Relaxed structures from a DFT study of Nb on Mo's site at the 1/2⟨111⟩ edge dislocation in Mo (Im-3m)

They can include metastable forms and reference structures, such as a clean host or a free molecule. Learned potentials proposed many of the starting structures, and made any amorphous part.

The defect in the dipole's cell (Mo608Nb), relaxed in PBEsol with the first 430 atoms held:
609
Lattice="39.4671 0 0 0.48 30.9928 -2.5555 0 0 7.6665" pbc="T T T"
Mo 0.737 15.525 -1.279
Mo 19.166 15.548 -1.276
Mo 3.352 15.666 -1.283
Mo 16.553 15.688 -1.271
Mo 5.978 15.79 -1.285
Mo 13.926 15.808 -1.269
Mo 8.623 15.868 -1.281
Mo 11.278 15.875 -1.274
Mo 0.596 20.058 -1.292
Mo 3.249 20.169 -1.292
Mo 16.651 20.191 -1.264
Mo 5.921 20.255 -1.288
Mo 8.605 20.305 -1.281
Mo 11.294 20.31 -1.274
Mo 13.979 20.27 -1.267
Mo 3.116 24.606 -1.279
Mo 16.776 24.633 -1.279
Mo 5.853 24.684 -1.278
Mo 8.585 24.732 -1.278
Mo 11.314 24.739 -1.277
Mo 14.043 24.704 -1.277
Mo 39.632 28.833 -1.274
Mo 2.982 28.958 -1.275
Mo 16.897 29.002 -1.282
Mo 5.782 29.067 -1.276
Mo 8.563 29.141 -1.276
Mo 14.105 29.103 -1.283
Mo 11.332 29.156 -1.281
Mo 7.921 9.15 -0.061
Mo 0.536 0.027 -0.001
Mo 17.433 0.123 -0.001
Mo 3.369 0.162 -0.002
Mo 6.193 0.287 -0.003
Mo 14.602 0.259 -0.001
Mo 8.998 0.365 -0.001
Mo 11.792 0.355 -0.001
Mo 26 4.092 0.002
Mo 28.751 4.053 -0.001
Mo 31.499 4.063 -0.003
Mo 34.255 4.121 -0.004
Mo 23.237 4.174 0.003
Mo 37.024 4.211 -0.005
Mo 0.342 4.321 -0.009
Mo 20.457 4.281 0.006
Mo 3.151 4.448 -0.015
Mo 17.654 4.41 0.012
Mo 6.005 4.602 -0.018
Mo 14.806 4.567 0.015
Mo 11.882 4.737 0
Mo 8.942 4.756 -0.001
Mo 26.061 8.509 -0.007
Mo 28.769 8.474 -0.003
Mo 31.477 8.481 0.001
Mo 34.185 8.527 0.005
Mo 23.36 8.578 -0.009
Mo 36.887 8.604 0.007
Mo 20.668 8.673 -0.008
Mo 39.581 8.703 0.005
Mo 2.783 8.817 0
Mo 17.996 8.785 -0.003
Mo 15.368 8.926 0.015
Mo 5.402 8.957 -0.021
Mo 10.372 9.237 0.008
Mo 28.786 12.909 -0.006
Mo 31.459 12.915 0.003
Mo 26.12 12.958 -0.013
Mo 34.122 12.977 0.009
Mo 23.472 13.054 -0.015
Mo 36.768 13.08 0.011
Mo 20.845 13.179 -0.012
Mo 39.395 13.207 0.009
Mo 2.541 13.349 0.006
Mo 18.233 13.32 -0.008
Mo 5.145 13.5 0.004
Mo 15.631 13.474 -0.004
Mo 7.76 13.626 0.002
Mo 13.021 13.609 -0.001
Mo 10.391 13.67 0
Mo 39.271 17.75 -0.011
Mo 2.426 17.883 -0.013
Mo 18.353 17.864 0.012
Mo 5.066 17.995 -0.012
Mo 15.719 17.981 0.014
Mo 7.724 18.072 -0.007
Mo 10.396 18.096 0.002
Mo 13.065 18.064 0.01
Mo 2.286 22.367 -0.008
Mo 15.813 22.448 0.007
Mo 4.986 22.452 -0.007
Mo 7.693 22.509 -0.004
Mo 10.401 22.529 0.001
Mo 13.109 22.507 0.004
Mo 2.124 26.756 0.004
Mo 4.898 26.854 0.002
Mo 7.657 26.924 0.001
Mo 10.407 26.95 0
Mo 13.156 26.926 -0.003
Mo 15.914 26.857 -0.004
Mo 38.594 30.931 -0.001
Mo 12.836 9.119 0.058
Mo 4.847 6.682 1.25
Mo 7.726 6.818 1.226
Mo 22.242 2.038 1.281
Mo 36.157 2.006 1.274
Mo 38.969 2.127 1.272
Mo 19.421 2.17 1.283
Mo 2.33 2.26 1.269
Mo 16.58 2.319 1.285
Mo 5.179 2.408 1.269
Mo 8.033 2.543 1.271
Mo 13.721 2.477 1.281
Mo 10.875 2.571 1.279
Mo 25.12 6.316 1.276
Mo 27.85 6.268 1.276
Mo 30.578 6.262 1.276
Mo 33.309 6.298 1.277
Mo 22.385 6.396 1.278
Mo 36.044 6.367 1.277
Mo 19.643 6.496 1.283
Mo 38.785 6.46 1.275
Mo 2.066 6.567 1.267
Mo 16.886 6.612 1.296
Mo 14.068 6.742 1.31
Mo 11.056 6.852 1.3
Mo 27.882 10.699 1.27
Mo 30.571 10.69 1.277
Mo 33.258 10.725 1.284
Mo 22.534 10.842 1.262
Mo 25.2 10.752 1.264
Mo 35.934 10.801 1.29
Mo 38.594 10.906 1.29
Mo 1.764 11.03 1.288
Mo 19.887 10.957 1.265
Mo 17.268 11.093 1.27
Mo 4.369 11.178 1.281
Mo 14.681 11.264 1.281
Mo 6.945 11.353 1.271
Mo 12.107 11.42 1.286
Mo 9.524 11.462 1.274
Mo 35.846 15.293 1.283
Mo 22.646 15.356 1.27
Mo 38.463 15.43 1.279
Mo 20.036 15.499 1.276
Mo 1.608 15.573 1.275
Mo 17.425 15.642 1.284
Mo 4.225 15.71 1.271
Mo 6.857 15.822 1.271
Mo 14.804 15.772 1.287
Mo 9.509 15.879 1.276
Mo 12.163 15.86 1.284
Mo 1.477 20.097 1.264
Mo 4.138 20.201 1.263
Mo 14.872 20.248 1.29
Mo 17.538 20.157 1.291
Mo 6.814 20.276 1.27
Mo 9.502 20.311 1.276
Mo 12.19 20.302 1.284
Mo 1.288 24.542 1.279
Mo 4.029 24.635 1.277
Mo 17.689 24.604 1.276
Mo 6.765 24.704 1.276
Mo 9.495 24.739 1.278
Mo 12.223 24.732 1.278
Mo 14.953 24.684 1.278
Mo 1.106 28.876 1.282
Mo 3.917 28.997 1.28
Mo 17.833 28.961 1.272
Mo 6.712 29.097 1.28
Mo 12.255 29.145 1.275
Mo 15.033 29.074 1.272
Mo 9.486 29.154 1.278
Mo 37.95 4.246 2.55
Mo 1.275 4.361 2.545
Mo 4.096 4.495 2.539
Mo 6.971 4.659 2.537
Mo 26.964 8.493 2.55
Mo 21.564 8.639 2.547
Mo 24.26 8.552 2.547
Mo 6.254 9.014 2.521
Mo 8.748 9.203 2.507
Mo 27.007 12.936 2.544
Mo 24.353 13.019 2.54
Mo 21.718 13.135 2.542
Mo 19.102 13.271 2.546
Mo 0.676 17.796 2.544
Mo 3.303 17.923 2.542
Mo 5.95 18.025 2.544
Mo 0.491 22.3 2.548
Mo 3.185 22.398 2.547
Mo 5.887 22.475 2.549
Mo 1.48 0.072 2.554
Mo 18.378 0.075 2.554
Mo 4.312 0.206 2.554
Mo 15.544 0.216 2.554
Mo 7.13 0.321 2.553
Mo 12.727 0.331 2.556
Mo 9.93 0.373 2.554
Mo 24.16 4.143 2.558
Mo 26.917 4.074 2.557
Mo 29.666 4.051 2.554
Mo 32.417 4.078 2.552
Mo 35.176 4.148 2.552
Mo 21.386 4.243 2.561
Mo 18.592 4.365 2.566
Mo 15.761 4.51 2.57
Mo 12.871 4.684 2.567
Mo 9.923 4.78 2.555
Mo 29.671 8.472 2.554
Mo 32.38 8.492 2.558
Mo 35.087 8.55 2.561
Mo 37.787 8.635 2.562
Mo 1.008 8.739 2.56
Mo 18.882 8.746 2.551
Mo 3.665 8.86 2.552
Mo 16.235 8.876 2.562
Mo 13.665 9.045 2.599
Mo 11.18 9.222 2.593
Mo 29.677 12.905 2.552
Mo 32.348 12.93 2.561
Mo 35.006 13.008 2.566
Mo 37.646 13.12 2.566
Mo 0.801 13.253 2.564
Mo 3.409 13.399 2.561
Mo 16.498 13.422 2.551
Mo 6.015 13.547 2.559
Mo 13.892 13.569 2.553
Mo 8.635 13.652 2.557
Mo 11.269 13.661 2.556
Mo 19.227 17.82 2.566
Mo 16.6 17.945 2.569
Mo 13.952 18.041 2.567
Mo 8.614 18.086 2.55
Mo 11.287 18.092 2.56
Mo 16.712 22.421 2.562
Mo 8.596 22.52 2.553
Mo 11.304 22.526 2.557
Mo 14.012 22.491 2.56
Mo 39.732 26.682 2.562
Mo 3.05 26.791 2.558
Mo 16.837 26.826 2.55
Mo 5.819 26.882 2.557
Mo 8.574 26.938 2.556
Mo 11.323 26.948 2.554
Mo 14.074 26.907 2.552
Mo 39.539 30.976 2.555
Mo 37.092 2.045 3.829
Mo 20.364 2.124 3.837
Mo 0.443 2.17 3.827
Mo 3.277 2.308 3.824
Mo 17.53 2.267 3.84
Mo 14.674 2.425 3.839
Mo 6.132 2.458 3.825
Mo 8.98 2.568 3.826
Mo 11.822 2.555 3.837
Mo 26.031 6.296 3.831
Mo 28.759 6.262 3.831
Mo 31.488 6.269 3.831
Mo 34.22 6.318 3.832
Mo 23.297 6.366 3.832
Mo 36.957 6.397 3.832
Mo 0.233 6.494 3.828
Mo 20.558 6.461 3.835
Mo 2.987 6.605 3.816
Mo 17.809 6.572 3.845
Mo 5.788 6.724 3.801
Mo 8.73 6.847 3.791
Mo 26.093 10.73 3.821
Mo 28.778 10.691 3.827
Mo 31.467 10.697 3.834
Mo 34.152 10.747 3.842
Mo 23.421 10.809 3.817
Mo 36.823 10.834 3.845
Mo 20.767 10.916 3.819
Mo 39.476 10.945 3.845
Mo 18.138 11.045 3.824
Mo 2.636 11.076 3.842
Mo 5.231 11.236 3.833
Mo 15.54 11.203 3.832
Mo 7.805 11.399 3.826
Mo 12.967 11.376 3.841
Mo 10.387 11.468 3.835
Mo 36.719 15.337 3.837
Mo 20.905 15.451 3.829
Mo 39.334 15.478 3.833
Mo 2.48 15.62 3.828
Mo 18.296 15.595 3.837
Mo 15.679 15.732 3.841
Mo 5.101 15.752 3.825
Mo 7.739 15.848 3.828
Mo 13.045 15.837 3.841
Mo 10.394 15.881 3.835
Mo 39.184 20.016 3.82
Mo 2.362 20.134 3.819
Mo 18.423 20.121 3.846
Mo 5.028 20.23 3.821
Mo 15.762 20.221 3.846
Mo 7.709 20.293 3.827
Mo 10.398 20.313 3.834
Mo 13.085 20.288 3.841
Mo 2.202 24.575 3.833
Mo 4.942 24.661 3.832
Mo 7.675 24.72 3.832
Mo 10.405 24.741 3.833
Mo 13.133 24.72 3.833
Mo 15.864 24.66 3.832
Mo 2.045 28.918 3.836
Mo 18.771 28.919 3.827
Mo 4.851 29.034 3.835
Mo 15.964 29.04 3.828
Mo 7.638 29.122 3.835
Mo 13.179 29.128 3.829
Mo 10.409 29.159 3.832
Mo 15.018 6.695 3.86
Mo 12.106 6.833 3.881
Mo 19.324 0.027 5.11
Mo 2.425 0.117 5.11
Mo 5.254 0.248 5.109
Mo 16.488 0.17 5.109
Mo 8.065 0.348 5.109
Mo 13.663 0.298 5.111
Mo 10.86 0.369 5.109
Mo 25.081 4.116 5.113
Mo 27.834 4.061 5.111
Mo 30.582 4.054 5.108
Mo 33.335 4.097 5.107
Mo 22.313 4.207 5.115
Mo 36.099 4.179 5.106
Mo 19.526 4.322 5.119
Mo 38.878 4.283 5.103
Mo 2.211 4.403 5.099
Mo 5.047 4.546 5.093
Mo 16.71 4.458 5.126
Mo 13.843 4.626 5.127
Mo 7.948 4.712 5.099
Mo 10.895 4.772 5.108
Mo 25.16 8.528 5.103
Mo 27.866 8.482 5.106
Mo 30.574 8.474 5.11
Mo 33.283 8.508 5.114
Mo 22.462 8.607 5.102
Mo 35.988 8.576 5.117
Mo 19.774 8.708 5.104
Mo 38.685 8.668 5.117
Mo 1.898 8.776 5.114
Mo 17.114 8.829 5.112
Mo 4.54 8.907 5.101
Mo 14.512 8.981 5.139
Mo 7.095 9.082 5.061
Mo 9.574 9.234 5.087
Mo 27.895 12.919 5.101
Mo 30.568 12.907 5.111
Mo 25.235 12.986 5.096
Mo 33.236 12.951 5.118
Mo 35.888 13.042 5.121
Mo 22.594 13.093 5.096
Mo 19.972 13.224 5.099
Mo 38.521 13.163 5.121
Mo 1.672 13.3 5.119
Mo 4.277 13.45 5.115
Mo 17.365 13.37 5.104
Mo 14.762 13.523 5.107
Mo 6.886 13.59 5.114
Mo 12.146 13.64 5.111
Mo 9.513 13.667 5.112
Mo 38.4 17.703 5.101
Mo 1.55 17.84 5.099
Mo 20.099 17.774 5.12
Mo 17.478 17.906 5.124
Mo 4.184 17.96 5.098
Mo 14.837 18.013 5.123
Mo 6.836 18.051 5.101
Mo 9.504 18.094 5.109
Mo 12.177 18.081 5.118
Mo 1.388 22.334 5.103
Mo 4.085 22.426 5.103
Mo 17.611 22.392 5.118
Mo 6.79 22.494 5.105
Mo 9.499 22.527 5.11
Mo 12.207 22.519 5.113
Mo 14.913 22.471 5.117
Mo 1.196 26.72 5.116
Mo 3.974 26.824 5.113
Mo 17.761 26.792 5.105
Mo 6.739 26.905 5.112
Mo 9.491 26.947 5.111
Mo 12.239 26.94 5.108
Mo 14.993 26.884 5.107
Mo 37.65 30.886 5.111
Mo 12.011 9.179 5.168
Mo 6.746 6.771 6.35
Mo 35.223 1.969 6.385
Mo 21.304 2.08 6.392
Mo 38.03 2.085 6.383
Mo 1.385 2.214 6.382
Mo 18.477 2.218 6.394
Mo 4.227 2.357 6.38
Mo 15.628 2.372 6.396
Mo 7.084 2.505 6.384
Mo 12.77 2.521 6.391
Mo 9.927 2.575 6.386
Mo 24.209 6.34 6.387
Mo 26.94 6.28 6.386
Mo 29.668 6.26 6.387
Mo 32.398 6.281 6.387
Mo 35.132 6.341 6.387
Mo 21.472 6.427 6.389
Mo 37.871 6.428 6.387
Mo 1.149 6.53 6.381
Mo 18.727 6.533 6.397
Mo 3.913 6.644 6.367
Mo 15.956 6.653 6.412
Mo 13.098 6.794 6.433
Mo 9.837 6.851 6.375
Mo 26.987 10.712 6.378
Mo 29.674 10.688 6.385
Mo 32.363 10.709 6.392
Mo 24.31 10.779 6.374
Mo 35.044 10.772 6.399
Mo 21.649 10.878 6.373
Mo 37.71 10.868 6.401
Mo 0.888 10.987 6.401
Mo 19.011 11 6.377
Mo 3.505 11.125 6.396
Mo 16.403 11.146 6.383
Mo 6.089 11.297 6.385
Mo 13.826 11.325 6.396
Mo 8.665 11.438 6.381
Mo 11.248 11.452 6.396
Mo 21.775 15.403 6.383
Mo 37.592 15.383 6.391
Mo 29.68 19.522 -1.281
Mo 27.091 19.607 -1.291
Mo 32.262 19.607 -1.271
Mo 24.526 19.792 -1.277
Mo 34.836 19.773 -1.282
Mo 37.434 19.928 -1.289
Mo 21.93 19.952 -1.27
Mo 19.304 20.083 -1.265
Mo 27.974 24.157 -1.341
Mo 25.055 24.303 -1.305
Mo 34.301 24.282 -1.252
Mo 22.265 24.426 -1.291
Mo 37.09 24.397 -1.265
Mo 19.516 24.539 -1.282
Mo 39.842 24.507 -1.276
Mo 28.254 28.446 -1.285
Mo 31.1 28.435 -1.27
Mo 25.405 28.571 -1.286
Mo 33.953 28.555 -1.271
Mo 22.545 28.732 -1.287
Mo 36.803 28.699 -1.27
Mo 19.712 28.874 -1.284
Mo 31.379 24.165 -1.238
Mo 28.802 17.331 -0.003
Mo 31.437 17.348 -0.004
Mo 26.174 17.422 -0.001
Mo 34.056 17.458 -0.006
Mo 23.57 17.573 0.003
Mo 36.661 17.606 -0.008
Mo 20.968 17.727 0.008
Mo 28.879 21.719 -0.049
Mo 26.402 21.952 -0.041
Mo 33.808 21.997 0.025
Mo 23.834 22.12 -0.009
Mo 36.405 22.143 0.001
Mo 21.188 22.254 0.004
Mo 39.064 22.263 -0.007
Mo 18.508 22.36 0.006
Mo 27.214 26.304 -0.012
Mo 30.177 26.251 -0.015
Mo 33.123 26.356 0.016
Mo 24.312 26.49 -0.019
Mo 35.988 26.513 0.015
Mo 21.485 26.634 -0.011
Mo 38.802 26.642 0.008
Mo 18.688 26.756 -0.007
Mo 30.146 30.629 0
Mo 27.35 30.666 -0.002
Mo 32.946 30.685 0.001
Mo 24.532 30.782 -0.001
Mo 35.767 30.801 0
Mo 21.697 30.923 -0.001
Mo 31.309 21.814 0.053
Mo 25.999 24.255 1.242
Mo 30.587 1.849 1.276
Mo 25.042 1.924 1.281
Mo 27.819 1.855 1.28
Mo 33.364 1.908 1.275
Mo 27.909 15.136 1.27
Mo 30.565 15.12 1.277
Mo 25.266 15.224 1.266
Mo 33.216 15.181 1.283
Mo 30.547 19.528 1.281
Mo 27.952 19.558 1.267
Mo 25.383 19.727 1.271
Mo 33.12 19.658 1.282
Mo 35.698 19.829 1.271
Mo 22.799 19.903 1.284
Mo 20.183 20.042 1.289
Mo 38.306 19.973 1.265
Nb 29.11 24.108 1.258
Mo 32.384 24.2 1.324
Mo 35.236 24.322 1.302
Mo 23.191 24.386 1.259
Mo 38.01 24.435 1.285
Mo 20.429 24.504 1.271
Mo 29.205 28.432 1.276
Mo 26.356 28.519 1.271
Mo 32.052 28.468 1.285
Mo 34.904 28.602 1.285
Mo 23.498 28.678 1.269
Mo 37.749 28.745 1.284
Mo 20.654 28.828 1.27
Mo 34.925 17.507 2.549
Mo 37.53 17.655 2.546
Mo 27.218 21.869 2.497
Mo 24.695 22.068 2.54
Mo 25.272 26.428 2.54
Mo 22.422 26.588 2.541
Mo 19.617 26.718 2.547
Mo 29.681 17.323 2.553
Mo 27.048 17.382 2.554
Mo 32.314 17.376 2.551
Mo 24.437 17.521 2.557
Mo 21.836 17.677 2.562
Mo 29.666 21.709 2.57
Mo 32.127 21.871 2.608
Mo 34.658 22.05 2.571
Mo 22.073 22.213 2.556
Mo 37.286 22.186 2.552
Mo 19.404 22.327 2.562
Mo 28.202 26.274 2.565
Mo 31.16 26.255 2.561
Mo 34.089 26.415 2.574
Mo 36.929 26.558 2.568
Mo 28.283 30.643 2.555
Mo 31.078 30.638 2.556
Mo 25.475 30.737 2.554
Mo 33.885 30.721 2.556
Mo 36.709 30.844 2.555
Mo 22.643 30.875 2.555
Mo 28.742 1.845 3.834
Mo 25.969 1.896 3.837
Mo 31.511 1.862 3.83
Mo 34.292 1.937 3.83
Mo 23.178 1.996 3.836
Mo 28.794 15.121 3.827
Mo 31.45 15.133 3.835
Mo 26.144 15.188 3.822
Mo 34.095 15.214 3.839
Mo 23.517 15.308 3.824
Mo 28.817 19.531 3.828
Mo 31.407 19.561 3.841
Mo 26.239 19.665 3.824
Mo 33.976 19.716 3.833
Mo 23.663 19.849 3.836
Mo 36.564 19.88 3.824
Mo 21.058 19.998 3.843
Mo 26.983 24.204 3.793
Mo 24.117 24.345 3.812
Mo 21.347 24.466 3.824
Mo 38.926 24.472 3.838
Mo 18.601 24.572 3.83
Mo 30.156 28.429 3.839
Mo 27.31 28.472 3.826
Mo 33 28.507 3.839
Mo 24.45 28.625 3.825
Mo 35.856 28.652 3.841
Mo 21.599 28.78 3.825
Mo 38.692 28.79 3.839
Mo 30.327 24.144 3.879
Mo 33.349 24.24 3.867
Mo 36.168 24.359 3.851
Mo 30.559 17.329 5.107
Mo 27.923 17.351 5.11
Mo 33.186 17.414 5.107
Mo 25.304 17.469 5.111
Mo 22.704 17.626 5.116
Mo 35.793 17.556 5.104
Mo 28.047 21.807 5.054
Mo 30.482 21.763 5.143
Mo 25.55 22.012 5.084
Mo 35.528 22.098 5.116
Mo 22.955 22.169 5.11
Mo 38.173 22.225 5.106
Mo 20.297 22.291 5.116
Mo 29.191 26.225 5.111
Mo 32.155 26.307 5.122
Mo 26.233 26.371 5.096
Mo 23.366 26.54 5.096
Mo 35.039 26.465 5.126
Mo 37.868 26.6 5.122
Mo 20.549 26.677 5.101
Mo 29.216 30.63 5.111
Mo 26.412 30.702 5.11
Mo 32.012 30.661 5.111
Mo 23.588 30.827 5.11
Mo 34.824 30.759 5.112
Mo 20.751 30.972 5.11
Mo 32.963 21.934 5.152
Mo 29.664 1.843 6.388
Mo 26.896 1.872 6.391
Mo 32.435 1.881 6.386
Mo 24.11 1.96 6.392
Mo 29.679 15.116 6.386
Mo 27.025 15.159 6.379
Mo 32.334 15.153 6.393
Mo 24.39 15.264 6.378
Mo 34.971 15.252 6.395
